Relaxed structures: P63/mmc MoS2(0001) on Fdd2 PtF4(010)

3 cells of MoS2(0001) on 1 of PtF4(010), with [01-10] along [101]; the film is strained by +0.6% and −3.0% in the plane and +1.2% along its normal. The learned potential PET-MAD placed the film on the substrate, for up to three pairs of terminations. DFT then relaxed up to 6 Å on each side of the interface, with the rest of the substrate held and the rest of the film rigid, and the same atoms of each slab alone.

The interface (32 F, 12 Mo, 8 Pt and 24 S atoms), relaxed in r2SCAN+rVV10:
76
Lattice="5.3833 0 0 2.5392 4.7468 0 0 0 57.6" pbc="T T F"
F 4.389 0.102 7.04
F 1.577 0.105 7.732
Pt 5.345 0.374 8.629
F 2.269 3.351 9.174
F 3.581 0.845 9.515
F 4.91 3.162 10.164
F 0.951 0.809 10.323
Pt 2.667 0.053 11.062
F 6.837 4.2 11.787
F 2.901 1.873 11.923
F 4.185 4.224 12.643
F 5.554 1.864 12.69
Pt 3.946 2.399 13.498
F 3.625 0.72 14.301
F 2.211 3.076 14.311
F 0.933 0.72 15.095
F 4.902 3.076 15.084
Pt 6.638 2.399 15.897
F 2.887 1.89 16.7
F 6.859 4.248 16.71
F 5.59 1.875 17.483
F 4.156 4.263 17.493
Pt 5.368 0.025 18.296
F 3.633 0.702 19.109
F 2.203 3.093 19.099
F 0.941 0.702 19.882
F 4.894 3.093 19.892
Pt 2.677 0.025 20.695
F 2.938 1.859 21.518
F 6.82 4.242 21.505
F 4.229 4.192 22.316
F 5.559 1.695 22.571
Pt 3.91 2.397 23.162
F 2.106 3.09 23.661
F 3.304 0.696 23.976
F 4.799 2.968 24.844
Pt 6.557 3.988 25.187
F 0.198 0.214 25.561
F 1.723 2.582 26.311
F 3.072 0.096 26.578
S 4.806 2.854 28.849
S 2.162 1.279 28.869
S 7.455 4.44 28.861
Mo 3.967 1.264 30.424
Mo 6.606 2.85 30.423
Mo 3.868 4.427 30.427
S 2.166 1.277 31.983
S 4.808 2.856 31.982
S 7.449 4.44 31.983
S 5.718 1.333 35.072
S 2.975 2.915 35.072
S 5.616 4.497 35.072
Mo 3.917 1.341 36.638
Mo 6.558 2.924 36.638
Mo 3.815 4.506 36.638
S 5.717 1.333 38.204
S 2.974 2.916 38.204
S 5.615 4.498 38.204
S 3.919 1.339 41.348
S 6.56 2.921 41.348
S 3.817 4.504 41.348
Mo 5.72 1.329 42.914
Mo 2.977 2.912 42.914
Mo 5.618 4.494 42.914
S 3.92 1.338 44.48
S 6.561 2.92 44.48
S 3.819 4.502 44.48
S 5.71 1.34 47.535
S 2.968 2.923 47.535
S 5.609 4.505 47.535
Mo 3.909 1.348 49.1
Mo 6.55 2.93 49.1
Mo 3.808 4.512 49.1
S 5.71 1.341 50.666
S 2.967 2.923 50.666
S 5.608 4.505 50.666

The strained slab of P63/mmc MoS2(0001) alone (12 Mo and 24 S atoms), relaxed in r2SCAN+rVV10:
36
Lattice="5.3833 0 0 2.5392 4.7468 0 0 0 35.84" pbc="T T F"
S 2.162 1.265 6.988
S 4.802 2.848 6.988
S 7.443 4.43 6.988
Mo 3.962 1.256 8.555
Mo 6.602 2.838 8.555
Mo 3.86 4.421 8.555
S 2.162 1.265 10.12
S 4.803 2.847 10.12
S 7.444 4.43 10.12
S 5.732 1.302 13.207
S 2.99 2.885 13.207
S 5.631 4.467 13.207
Mo 3.932 1.311 14.773
Mo 6.572 2.893 14.773
Mo 3.83 4.476 14.773
S 5.732 1.303 16.339
S 2.989 2.885 16.339
S 5.63 4.468 16.339
S 3.934 1.309 19.483
S 6.574 2.891 19.483
S 3.832 4.473 19.483
Mo 5.735 1.299 21.049
Mo 2.992 2.881 21.049
Mo 5.633 4.463 21.049
S 3.935 1.307 22.615
S 6.576 2.89 22.615
S 3.833 4.472 22.615
S 5.725 1.31 25.669
S 2.983 2.892 25.669
S 5.623 4.474 25.669
Mo 3.924 1.317 27.235
Mo 6.565 2.9 27.235
Mo 3.822 4.482 27.235
S 5.724 1.311 28.801
S 2.982 2.893 28.801
S 5.623 4.475 28.801
